Relaxed structures from a DFT study of Cl substituting for Si at the coincidence interface of tetragonal MoSi2(110) with Ta-terminated WC-type TaN(0001)

They can include metastable forms and reference structures, such as a clean host or a free molecule. Learned potentials proposed many of the starting structures, and made any amorphous part.

A periodic cell (ClMo24N27Si47Ta36), relaxed in r2SCAN with the first 30 atoms held:
135
Lattice="9.0347 0 0 4.4959 7.8367 0 -0.1181 0.2051 24.6637" pbc="T T T"
Si 6.396 1.415 0.064
Si 6.456 6.654 0.063
N 3.025 5.264 20.648
N 9.002 5.301 20.585
N 1.533 2.676 20.651
N 4.552 2.669 20.668
N 7.564 2.652 20.658
N 6.036 5.262 20.691
N 4.522 7.891 20.704
N 7.547 7.896 20.689
N 10.575 7.888 20.663
Ta 10.449 4.485 22.004
Ta 9.118 1.787 22.111
Ta 3.07 1.867 22.112
Ta 4.491 4.326 22.139
Ta 7.537 4.374 22.051
Ta 9.072 7.039 22.062
Ta 12.073 6.965 22.113
Ta 6.097 1.79 22.206
Ta 6.049 6.993 22.217
Si 8.618 5.545 24.273
Si 1.763 1.58 24.407
Si 4.114 2.877 24.397
Si 8.509 3.006 24.384
Si 4.082 5.661 24.409
Si 10.723 6.897 24.375
Mo 4.014 0.326 24.519
Mo 8.524 0.362 24.508
Mo 10.94 4.186 24.495
Mo 6.291 4.3 24.497
Si 9.827 3.402 2.028
Si 3.027 4.698 2.05
Si 0.767 0.791 2.068
Si 5.263 0.77 2.138
Mo 3.036 2.084 2.079
Mo 7.56 2.11 2.084
Si 5.288 3.409 2.071
Si 7.546 4.706 2.059
Mo 5.267 6.013 2.097
Mo 9.806 6.002 2.05
Si 7.558 7.329 2.142
Si 12.05 7.32 2.075
Mo 8.679 0.139 4.337
Si 1.911 1.454 4.339
Si 4.137 2.742 4.336
Mo 6.41 4.053 4.332
Mo 10.926 4.055 4.333
Si 8.68 5.359 4.318
Si 10.909 6.652 4.322
Mo 4.163 0.129 4.352
Si 6.434 1.452 4.356
Si 8.67 2.744 4.351
Si 4.152 5.363 4.359
Si 6.384 6.657 4.359
Si 0.763 0.784 6.633
Si 5.271 0.788 6.632
Mo 3.031 2.096 6.605
Mo 7.538 2.098 6.597
Si 5.286 3.405 6.588
Si 9.814 3.404 6.603
Si 3.009 4.695 6.624
Si 7.516 4.695 6.591
Mo 5.278 6.006 6.601
Mo 9.786 6.017 6.58
Si 7.537 7.331 6.615
Si 12.071 7.333 6.573
Si 10.884 6.649 8.734
Mo 8.727 0.152 8.814
Mo 6.393 4.038 8.835
Si 8.676 5.374 8.812
Mo 4.16 0.149 8.894
Si 6.419 1.433 8.881
Si 1.903 1.457 8.896
Si 8.662 2.731 8.875
Si 4.142 2.758 8.89
Mo 10.913 4.073 8.865
Si 4.148 5.383 8.902
Si 6.395 6.672 8.883
Si 7.531 4.74 10.874
Mo 7.513 2.057 11.102
Mo 2.963 2.227 11.11
Mo 5.349 5.946 11.134
Mo 9.709 5.973 11.083
Si 0.849 0.746 11.177
Si 5.378 3.383 11.212
Si 9.671 3.43 11.225
Si 2.984 4.702 11.174
Cl 11.84 7.306 11.187
Si 5.064 0.797 11.289
Si 7.521 7.314 11.377
Ta 7.55 4.435 13.4
Ta 6.036 1.839 13.519
Ta 9.099 1.851 13.498
Ta 4.452 4.42 13.48
Ta 10.64 4.412 13.502
Ta 12.085 7.066 13.525
Ta 3.064 1.648 13.607
Ta 6.004 7.018 13.581
Ta 9.086 7.029 13.572
N 7.566 2.664 14.921
N 6.034 5.283 14.936
N 9.069 5.281 14.934
N 1.558 2.66 14.975
N 4.535 2.673 14.98
N 3.042 5.312 14.973
N 7.543 7.84 15.044
N 4.515 7.902 14.989
N 10.585 7.904 14.988
Ta 7.553 4.406 16.346
Ta 3.045 1.791 16.411
Ta 6.054 1.802 16.386
Ta 9.071 1.802 16.378
Ta 4.543 4.406 16.373
Ta 10.567 4.407 16.362
Ta 6.04 7.014 16.412
Ta 9.055 7.015 16.398
Ta 12.066 7.029 16.397
N 1.534 2.665 17.813
N 4.552 2.666 17.829
N 7.556 2.666 17.805
N 3.037 5.278 17.808
N 6.043 5.277 17.813
N 9.049 5.273 17.791
N 4.535 7.892 17.831
N 7.536 7.888 17.838
N 10.558 7.9 17.824
Ta 9.068 1.794 19.248
Ta 7.542 4.408 19.218
Ta 10.554 4.41 19.215
Ta 9.043 7.025 19.235
Ta 3.04 1.794 19.262
Ta 6.059 1.793 19.265
Ta 4.538 4.407 19.255
Ta 6.036 7.019 19.282
Ta 12.064 7.016 19.253

A periodic cell (ClMo24N27Si47Ta36), relaxed in r2SCAN with the first 30 atoms held:
135
Lattice="9.0347 0 0 4.4959 7.8367 0 -0.1181 0.2051 24.6637" pbc="T T T"
Si 6.396 1.415 0.064
Si 6.456 6.654 0.063
N 3.025 5.264 20.648
N 9.002 5.301 20.585
N 1.533 2.676 20.651
N 4.552 2.669 20.668
N 7.564 2.652 20.658
N 6.036 5.262 20.691
N 4.522 7.891 20.704
N 7.547 7.896 20.689
N 10.575 7.888 20.663
Ta 10.449 4.485 22.004
Ta 9.118 1.787 22.111
Ta 3.07 1.867 22.112
Ta 4.491 4.326 22.139
Ta 7.537 4.374 22.051
Ta 9.072 7.039 22.062
Ta 12.073 6.965 22.113
Ta 6.097 1.79 22.206
Ta 6.049 6.993 22.217
Si 8.618 5.545 24.273
Si 1.763 1.58 24.407
Si 4.114 2.877 24.397
Si 8.509 3.006 24.384
Si 4.082 5.661 24.409
Si 10.723 6.897 24.375
Mo 4.014 0.326 24.519
Mo 8.524 0.362 24.508
Mo 10.94 4.186 24.495
Mo 6.291 4.3 24.497
Si 9.838 3.402 2.025
Si 3.039 4.697 2.05
Si 0.778 0.79 2.069
Si 5.274 0.77 2.139
Mo 3.047 2.084 2.079
Mo 7.571 2.111 2.083
Si 5.3 3.409 2.069
Si 7.558 4.706 2.061
Mo 5.278 6.012 2.098
Mo 9.817 6.001 2.05
Si 7.57 7.329 2.139
Si 12.062 7.32 2.071
Mo 8.701 0.138 4.335
Si 1.934 1.456 4.333
Si 4.161 2.742 4.339
Mo 6.433 4.053 4.334
Mo 10.95 4.057 4.332
Si 8.704 5.36 4.324
Si 10.932 6.653 4.314
Mo 4.188 0.129 4.351
Si 6.457 1.454 4.355
Si 8.693 2.746 4.351
Si 4.176 5.362 4.355
Si 6.409 6.657 4.357
Si 0.794 0.786 6.592
Si 5.299 0.783 6.617
Mo 3.052 2.09 6.599
Mo 7.577 2.086 6.598
Si 5.323 3.406 6.625
Si 9.841 3.4 6.621
Si 3.035 4.691 6.601
Si 7.542 4.691 6.574
Mo 5.302 6.019 6.599
Mo 9.817 6.016 6.58
Si 7.564 7.331 6.624
Si 12.095 7.33 6.59
Si 8.726 5.38 8.742
Mo 8.733 0.132 8.845
Mo 6.411 4.024 8.815
Si 10.929 6.645 8.81
Mo 4.181 0.146 8.895
Si 6.448 1.445 8.868
Si 1.94 1.458 8.906
Si 4.181 2.753 8.871
Si 8.678 2.751 8.905
Mo 10.953 4.06 8.862
Si 4.191 5.355 8.872
Si 6.435 6.663 8.88
Si 12.05 7.32 10.88
Mo 7.577 1.981 11.12
Mo 3.085 2.248 11.106
Si 5.353 3.348 11.141
Mo 5.37 5.995 11.1
Mo 9.833 6.019 11.06
Si 0.803 0.707 11.243
Si 5.35 0.683 11.23
Si 9.858 3.34 11.173
Si 3.031 4.829 11.217
Cl 7.654 4.901 11.21
Si 7.568 7.571 11.388
Ta 12.075 7.05 13.409
Ta 5.987 1.843 13.506
Ta 9.061 1.865 13.518
Ta 4.443 4.403 13.482
Ta 7.442 4.39 13.517
Ta 10.609 4.408 13.492
Ta 3.028 1.672 13.615
Ta 5.994 7.027 13.588
Ta 9.069 7.012 13.559
N 9.031 5.279 14.948
N 1.524 2.666 14.98
N 4.503 2.664 14.983
N 7.539 2.665 14.959
N 3.024 5.284 14.953
N 6.016 5.279 14.969
N 7.521 7.842 15.036
N 4.503 7.906 14.972
N 10.547 7.91 14.957
Ta 3.024 1.788 16.412
Ta 6.035 1.794 16.384
Ta 9.051 1.796 16.384
Ta 4.522 4.404 16.377
Ta 7.535 4.403 16.381
Ta 10.545 4.407 16.363
Ta 6.019 7.013 16.414
Ta 9.037 7.011 16.393
Ta 12.047 7.024 16.361
N 1.519 2.664 17.815
N 4.539 2.664 17.828
N 7.541 2.658 17.817
N 3.022 5.283 17.8
N 6.025 5.278 17.824
N 9.04 5.275 17.797
N 4.516 7.887 17.824
N 7.523 7.886 17.837
N 10.551 7.894 17.813
Ta 9.061 1.792 19.25
Ta 7.534 4.407 19.227
Ta 10.548 4.409 19.215
Ta 9.037 7.025 19.233
Ta 12.056 7.015 19.244
Ta 3.033 1.793 19.262
Ta 6.052 1.791 19.265
Ta 4.53 4.407 19.256
Ta 6.028 7.018 19.283

A periodic cell (ClMo24N27Si47Ta36), relaxed in r2SCAN with the first 30 atoms held:
135
Lattice="9.0347 0 0 4.4959 7.8367 0 -0.1181 0.2051 24.6637" pbc="T T T"
Si 6.396 1.415 0.064
Si 6.456 6.654 0.063
N 3.025 5.264 20.648
N 9.002 5.301 20.585
N 1.533 2.676 20.651
N 4.552 2.669 20.668
N 7.564 2.652 20.658
N 6.036 5.262 20.691
N 4.522 7.891 20.704
N 7.547 7.896 20.689
N 10.575 7.888 20.663
Ta 10.449 4.485 22.004
Ta 9.118 1.787 22.111
Ta 3.07 1.867 22.112
Ta 4.491 4.326 22.139
Ta 7.537 4.374 22.051
Ta 9.072 7.039 22.062
Ta 12.073 6.965 22.113
Ta 6.097 1.79 22.206
Ta 6.049 6.993 22.217
Si 8.618 5.545 24.273
Si 1.763 1.58 24.407
Si 4.114 2.877 24.397
Si 8.509 3.006 24.384
Si 4.082 5.661 24.409
Si 10.723 6.897 24.375
Mo 4.014 0.326 24.519
Mo 8.524 0.362 24.508
Mo 10.94 4.186 24.495
Mo 6.291 4.3 24.497
Si 9.836 3.394 2.027
Mo 9.815 5.993 2.045
Si 0.776 0.782 2.07
Si 5.274 0.761 2.138
Mo 3.046 2.075 2.074
Mo 7.571 2.103 2.08
Si 5.299 3.401 2.073
Si 3.038 4.689 2.05
Si 7.557 4.699 2.062
Mo 5.276 6.003 2.094
Si 7.568 7.319 2.142
Si 12.059 7.311 2.075
Mo 4.183 0.112 4.345
Mo 8.697 0.121 4.331
Si 1.932 1.438 4.337
Si 4.155 2.724 4.338
Si 8.69 2.73 4.349
Mo 6.43 4.039 4.329
Mo 10.946 4.04 4.322
Si 8.699 5.343 4.33
Si 10.926 6.635 4.324
Si 6.453 1.436 4.353
Si 4.173 5.347 4.361
Si 6.405 6.641 4.358
Si 0.797 0.763 6.602
Si 5.294 0.76 6.624
Mo 3.048 2.074 6.593
Mo 7.573 2.073 6.582
Si 5.314 3.382 6.588
Si 9.844 3.377 6.61
Si 3.027 4.665 6.61
Si 7.547 4.676 6.6
Mo 5.3 5.989 6.602
Mo 9.816 5.981 6.573
Si 7.559 7.306 6.625
Si 12.086 7.305 6.58
Mo 4.223 0.13 8.811
Mo 8.709 0.112 8.83
Si 6.45 1.413 8.843
Mo 6.434 4.002 8.846
Si 8.711 5.373 8.828
Si 10.921 6.611 8.795
Si 4.181 2.716 8.896
Si 8.702 2.713 8.87
Mo 10.952 4.016 8.863
Si 4.183 5.325 8.856
Si 1.955 1.389 8.951
Si 6.448 6.643 8.952
Si 7.561 4.801 10.882
Si 12.042 7.22 10.859
Si 5.415 0.627 11.14
Mo 7.552 2.037 11.101
Mo 3.05 2.194 11.114
Mo 5.238 5.935 11.103
Mo 9.874 5.906 11.088
Si 0.649 0.664 11.171
Si 5.398 3.377 11.205
Si 9.744 3.383 11.209
Si 3.02 4.736 11.215
Cl 7.529 7.805 12.079
Ta 7.533 4.435 13.392
Ta 12.066 7.071 13.418
Ta 6.004 1.849 13.491
Ta 9.051 1.865 13.51
Ta 4.441 4.394 13.496
Ta 10.633 4.396 13.513
Ta 5.905 7.015 13.589
Ta 9.155 7.021 13.579
Ta 3.032 1.757 13.688
N 7.543 2.667 14.934
N 6.012 5.291 14.936
N 9.066 5.296 14.936
N 1.524 2.687 15.003
N 4.528 2.686 15.008
N 3.027 5.294 14.961
N 4.503 7.916 14.979
N 7.527 7.874 15.035
N 10.561 7.922 14.971
Ta 7.54 4.417 16.342
Ta 3.031 1.801 16.436
Ta 6.045 1.811 16.383
Ta 9.051 1.811 16.384
Ta 4.533 4.42 16.382
Ta 10.551 4.421 16.374
Ta 6.028 7.025 16.409
Ta 9.04 7.026 16.394
Ta 12.053 7.037 16.368
N 1.519 2.673 17.823
N 4.549 2.674 17.836
N 7.545 2.672 17.807
N 3.027 5.293 17.805
N 6.036 5.285 17.817
N 9.038 5.282 17.793
N 4.52 7.896 17.825
N 7.527 7.891 17.838
N 10.555 7.904 17.816
Ta 9.062 1.797 19.25
Ta 7.537 4.413 19.218
Ta 10.549 4.415 19.218
Ta 9.039 7.029 19.233
Ta 12.059 7.02 19.247
Ta 3.035 1.797 19.268
Ta 6.055 1.796 19.265
Ta 4.534 4.412 19.257
Ta 6.031 7.022 19.281

A periodic cell (ClMo24N27Si47Ta36), relaxed in r2SCAN with the first 30 atoms held:
135
Lattice="9.0347 0 0 4.4959 7.8367 0 -0.1181 0.2051 24.6637" pbc="T T T"
Si 6.396 1.415 0.064
Si 6.456 6.654 0.063
N 3.025 5.264 20.648
N 9.002 5.301 20.585
N 1.533 2.676 20.651
N 4.552 2.669 20.668
N 7.564 2.652 20.658
N 6.036 5.262 20.691
N 4.522 7.891 20.704
N 7.547 7.896 20.689
N 10.575 7.888 20.663
Ta 10.449 4.485 22.004
Ta 9.118 1.787 22.111
Ta 3.07 1.867 22.112
Ta 4.491 4.326 22.139
Ta 7.537 4.374 22.051
Ta 9.072 7.039 22.062
Ta 12.073 6.965 22.113
Ta 6.097 1.79 22.206
Ta 6.049 6.993 22.217
Si 8.618 5.545 24.273
Si 1.763 1.58 24.407
Si 4.114 2.877 24.397
Si 8.509 3.006 24.384
Si 4.082 5.661 24.409
Si 10.723 6.897 24.375
Mo 4.014 0.326 24.519
Mo 8.524 0.362 24.508
Mo 10.94 4.186 24.495
Mo 6.291 4.3 24.497
Si 9.856 3.367 2.028
Si 3.058 4.663 2.048
Mo 9.835 5.968 2.045
Si 5.295 0.734 2.14
Si 0.795 0.757 2.071
Mo 3.066 2.05 2.074
Mo 7.59 2.077 2.08
Si 5.319 3.376 2.074
Si 7.578 4.674 2.06
Mo 5.297 5.977 2.095
Si 7.589 7.292 2.141
Si 12.079 7.286 2.074
Mo 4.223 0.061 4.344
Mo 8.735 0.072 4.331
Si 1.97 1.388 4.337
Si 4.193 2.674 4.338
Mo 6.47 3.987 4.329
Mo 10.984 3.989 4.322
Si 8.739 5.293 4.329
Si 10.966 6.584 4.323
Si 6.495 1.387 4.358
Si 8.729 2.679 4.35
Si 4.209 5.295 4.356
Si 6.445 6.59 4.356
Si 0.854 0.692 6.604
Si 5.351 0.686 6.618
Mo 3.112 1.988 6.591
Mo 7.63 1.996 6.6
Si 5.372 3.307 6.585
Si 9.898 3.302 6.615
Si 3.084 4.591 6.614
Si 7.606 4.599 6.596
Mo 5.357 5.917 6.587
Mo 9.867 5.92 6.571
Si 7.619 7.236 6.622
Si 12.145 7.23 6.583
Mo 6.499 3.926 8.838
Mo 11.065 3.942 8.803
Si 4.256 5.226 8.846
Si 8.813 5.223 8.822
Si 10.987 6.52 8.79
Mo 13.29 7.836 8.839
Si 6.526 1.317 8.86
Si 4.263 2.623 8.88
Si 8.794 2.627 8.937
Si 6.504 6.533 8.878
Mo 8.755 7.84 8.871
Si 2 1.347 8.966
Si 7.778 4.462 10.875
Si 12.092 7.132 10.851
Mo 3.306 1.897 11.087
Mo 7.624 1.874 11.108
Mo 5.382 5.807 11.114
Mo 9.878 5.915 11.084
Si 0.734 0.457 11.22
Si 5.464 0.546 11.202
Si 5.5 3.261 11.206
Si 3.078 4.664 11.161
Si 7.63 7.079 11.22
Cl 10.385 2.848 12.071
Ta 7.485 4.477 13.395
Ta 12.053 7.094 13.412
Ta 5.921 1.83 13.497
Ta 4.465 4.419 13.477
Ta 6.007 7.06 13.53
Ta 9.009 7.187 13.512
Ta 8.922 1.785 13.592
Ta 10.54 4.611 13.578
Ta 2.917 1.871 13.674
N 7.488 2.707 14.942
N 5.98 5.337 14.937
N 9.017 5.359 14.941
N 1.454 2.731 15.03
N 4.487 2.714 15
N 3.005 5.339 14.969
N 4.483 7.926 14.983
N 7.5 7.938 15.012
N 10.508 7.96 14.96
Ta 7.507 4.453 16.343
Ta 2.997 1.836 16.43
Ta 6.014 1.839 16.382
Ta 9.02 1.839 16.403
Ta 4.504 4.448 16.378
Ta 10.519 4.454 16.388
Ta 6.001 7.055 16.396
Ta 9.012 7.062 16.38
Ta 12.028 7.063 16.367
N 1.5 2.693 17.827
N 4.526 2.695 17.834
N 7.52 2.696 17.813
N 3.01 5.313 17.808
N 6.014 5.309 17.812
N 9.014 5.309 17.794
N 4.503 7.911 17.826
N 7.507 7.913 17.834
N 10.534 7.923 17.81
Ta 7.525 4.425 19.218
Ta 10.538 4.427 19.22
Ta 9.028 7.04 19.23
Ta 12.049 7.03 19.246
Ta 3.026 1.807 19.267
Ta 6.044 1.806 19.264
Ta 9.052 1.807 19.253
Ta 4.524 4.423 19.256
Ta 6.021 7.033 19.278

A periodic cell (ClMo24N27Si47Ta36), relaxed in r2SCAN with the first 30 atoms held:
135
Lattice="9.0347 0 0 4.4959 7.8367 0 -0.1181 0.2051 24.6637" pbc="T T T"
Si 6.396 1.415 0.064
Si 6.456 6.654 0.063
N 3.025 5.264 20.648
N 9.002 5.301 20.585
N 1.533 2.676 20.651
N 4.552 2.669 20.668
N 7.564 2.652 20.658
N 6.036 5.262 20.691
N 4.522 7.891 20.704
N 7.547 7.896 20.689
N 10.575 7.888 20.663
Ta 10.449 4.485 22.004
Ta 9.118 1.787 22.111
Ta 3.07 1.867 22.112
Ta 4.491 4.326 22.139
Ta 7.537 4.374 22.051
Ta 9.072 7.039 22.062
Ta 12.073 6.965 22.113
Ta 6.097 1.79 22.206
Ta 6.049 6.993 22.217
Si 8.618 5.545 24.273
Si 1.763 1.58 24.407
Si 4.114 2.877 24.397
Si 8.509 3.006 24.384
Si 4.082 5.661 24.409
Si 10.723 6.897 24.375
Mo 4.014 0.326 24.519
Mo 8.524 0.362 24.508
Mo 10.94 4.186 24.495
Mo 6.291 4.3 24.497
Si 9.802 3.378 2.024
Mo 9.78 5.976 2.043
Si 5.239 0.745 2.135
Si 0.741 0.766 2.071
Mo 3.008 2.058 2.072
Mo 7.537 2.087 2.084
Si 5.263 3.385 2.065
Si 3.002 4.673 2.054
Si 7.522 4.682 2.064
Mo 5.242 5.988 2.089
Si 7.533 7.303 2.144
Si 12.022 7.294 2.067
Mo 4.117 0.084 4.345
Mo 8.629 0.09 4.325
Si 1.865 1.407 4.327
Si 4.09 2.694 4.332
Mo 6.365 4.008 4.324
Mo 10.88 4.007 4.326
Si 4.105 5.315 4.35
Si 8.634 5.313 4.325
Si 10.861 6.605 4.325
Si 6.386 1.405 4.35
Si 8.621 2.698 4.354
Si 6.338 6.608 4.36
Si 0.694 0.714 6.582
Si 5.206 0.717 6.629
Mo 2.96 2.018 6.599
Mo 7.472 2.016 6.584
Si 5.209 3.332 6.577
Si 9.741 3.338 6.601
Si 2.936 4.628 6.617
Si 7.448 4.625 6.598
Mo 5.2 5.947 6.586
Mo 9.717 5.955 6.573
Si 7.472 7.261 6.621
Si 11.992 7.257 6.581
Mo 6.333 3.971 8.765
Mo 10.813 3.967 8.834
Si 8.579 5.268 8.814
Si 10.807 6.556 8.785
Mo 13.082 7.877 8.815
Si 1.778 1.349 8.865
Si 6.308 1.391 8.909
Si 8.566 2.643 8.868
Si 4.034 2.658 8.906
Si 4.085 5.221 8.903
Si 6.304 6.57 8.869
Mo 8.565 7.882 8.912
Si 7.374 4.545 10.879
Si 11.982 7.132 10.869
Mo 7.45 1.923 11.136
Mo 2.729 1.997 11.062
Mo 9.683 5.838 11.075
Mo 5.198 5.918 11.116
Si 0.616 0.598 11.186
Si 9.625 3.311 11.204
Si 2.895 4.661 11.184
Si 7.502 7.166 11.226
Si 5.375 0.422 11.268
Cl 4.794 2.879 11.981
Ta 7.631 4.481 13.409
Ta 12.151 7.114 13.435
Ta 9.212 1.849 13.499
Ta 10.651 4.421 13.511
Ta 9.103 7.053 13.549
Ta 6.1 7.186 13.51
Ta 3.205 1.84 13.637
Ta 6.194 1.792 13.597
Ta 4.581 4.606 13.569
N 7.642 2.711 14.946
N 6.097 5.361 14.943
N 1.62 2.709 14.987
N 4.64 2.735 15.019
N 3.096 5.343 14.974
N 9.137 5.332 14.953
N 7.602 7.939 15.014
N 10.624 7.931 14.985
N 4.593 7.959 14.965
Ta 7.605 4.452 16.347
Ta 3.099 1.837 16.42
Ta 6.108 1.84 16.407
Ta 9.117 1.841 16.38
Ta 10.616 4.449 16.371
Ta 4.596 4.454 16.398
Ta 6.088 7.062 16.393
Ta 9.101 7.057 16.39
Ta 12.112 7.064 16.375
N 1.566 2.693 17.818
N 4.588 2.694 17.839
N 7.594 2.696 17.813
N 3.067 5.313 17.812
N 6.08 5.314 17.818
N 9.083 5.305 17.793
N 4.565 7.915 17.82
N 7.569 7.916 17.834
N 10.594 7.92 17.824
Ta 9.085 1.808 19.248
Ta 7.559 4.424 19.219
Ta 10.571 4.425 19.218
Ta 9.061 7.039 19.234
Ta 12.081 7.03 19.249
Ta 3.056 1.807 19.265
Ta 6.077 1.806 19.27
Ta 4.556 4.424 19.26
Ta 6.053 7.035 19.277

A periodic cell (ClMo24N27Si47Ta36), relaxed in r2SCAN with the first 30 atoms held:
135
Lattice="9.0347 0 0 4.4959 7.8367 0 -0.1181 0.2051 24.6637" pbc="T T T"
Si 6.396 1.415 0.064
Si 6.456 6.654 0.063
N 3.025 5.264 20.648
N 9.002 5.301 20.585
N 1.533 2.676 20.651
N 4.552 2.669 20.668
N 7.564 2.652 20.658
N 6.036 5.262 20.691
N 4.522 7.891 20.704
N 7.547 7.896 20.689
N 10.575 7.888 20.663
Ta 10.449 4.485 22.004
Ta 9.118 1.787 22.111
Ta 3.07 1.867 22.112
Ta 4.491 4.326 22.139
Ta 7.537 4.374 22.051
Ta 9.072 7.039 22.062
Ta 12.073 6.965 22.113
Ta 6.097 1.79 22.206
Ta 6.049 6.993 22.217
Si 8.618 5.545 24.273
Si 1.763 1.58 24.407
Si 4.114 2.877 24.397
Si 8.509 3.006 24.384
Si 4.082 5.661 24.409
Si 10.723 6.897 24.375
Mo 4.014 0.326 24.519
Mo 8.524 0.362 24.508
Mo 10.94 4.186 24.495
Mo 6.291 4.3 24.497
Si 9.832 3.408 2.025
Si 3.032 4.704 2.048
Mo 9.811 6.006 2.049
Si 0.771 0.795 2.068
Si 5.269 0.775 2.138
Mo 3.041 2.089 2.075
Mo 7.566 2.116 2.08
Si 5.295 3.416 2.067
Si 7.553 4.712 2.06
Mo 5.271 6.018 2.094
Si 7.564 7.334 2.139
Si 12.054 7.324 2.071
Mo 4.174 0.141 4.348
Mo 8.686 0.148 4.328
Si 1.923 1.466 4.328
Si 4.15 2.753 4.325
Si 8.68 2.756 4.348
Mo 6.423 4.066 4.325
Mo 10.939 4.065 4.329
Si 8.691 5.37 4.327
Si 10.918 6.662 4.322
Si 6.446 1.464 4.354
Si 4.163 5.375 4.353
Si 6.396 6.668 4.354
Si 0.776 0.803 6.572
Si 5.282 0.798 6.618
Mo 3.042 2.103 6.598
Mo 7.549 2.119 6.59
Si 5.301 3.42 6.584
Si 9.822 3.42 6.617
Si 3.016 4.709 6.603
Si 7.53 4.708 6.588
Mo 5.294 6.02 6.589
Mo 9.792 6.031 6.58
Si 7.549 7.343 6.621
Si 12.073 7.341 6.594
Mo 8.656 0.132 8.756
Si 1.929 1.487 8.842
Mo 6.41 4.076 8.843
Si 8.702 5.383 8.8
Si 10.914 6.667 8.807
Mo 4.16 0.157 8.913
Si 6.43 1.454 8.863
Si 8.699 2.711 8.912
Si 4.172 2.782 8.892
Mo 10.944 4.077 8.852
Si 4.167 5.383 8.867
Si 6.391 6.713 8.882
Si 7.582 4.704 10.889
Si 12.059 7.36 10.877
Mo 7.509 2.11 11.112
Mo 3.105 2.253 11.1
Mo 9.84 5.974 11.071
Mo 5.336 6.055 11.113
Si 5.306 0.708 11.222
Si 5.397 3.41 11.198
Si 9.742 3.442 11.2
Si 3.042 4.802 11.219
Si 7.71 7.158 11.329
Cl 1.156 0.68 11.601
Ta 7.53 4.427 13.435
Ta 12.05 7.014 13.426
Ta 6.001 1.815 13.507
Ta 9.056 1.797 13.522
Ta 4.452 4.399 13.483
Ta 10.641 4.364 13.515
Ta 3.036 1.682 13.64
Ta 6.016 7.016 13.618
Ta 9.088 7.04 13.571
N 7.557 2.655 14.923
N 9.055 5.272 14.944
N 1.526 2.663 14.995
N 4.517 2.658 14.983
N 3.037 5.27 14.958
N 6.035 5.268 14.952
N 7.547 7.839 15.049
N 4.511 7.878 15.004
N 10.558 7.909 14.979
Ta 3.034 1.782 16.423
Ta 6.046 1.792 16.384
Ta 9.059 1.79 16.384
Ta 4.535 4.397 16.377
Ta 7.545 4.398 16.353
Ta 10.553 4.402 16.369
Ta 6.028 7.007 16.421
Ta 9.051 7.006 16.399
Ta 12.057 7.018 16.37
N 1.523 2.66 17.82
N 4.547 2.66 17.831
N 7.549 2.658 17.811
N 3.031 5.277 17.805
N 6.035 5.271 17.821
N 9.042 5.267 17.797
N 4.521 7.882 17.83
N 7.53 7.88 17.843
N 10.558 7.893 17.819
Ta 7.538 4.404 19.221
Ta 10.551 4.407 19.217
Ta 9.041 7.022 19.235
Ta 12.06 7.013 19.248
Ta 3.036 1.79 19.265
Ta 6.056 1.79 19.264
Ta 9.063 1.79 19.25
Ta 4.535 4.405 19.256
Ta 6.032 7.015 19.285
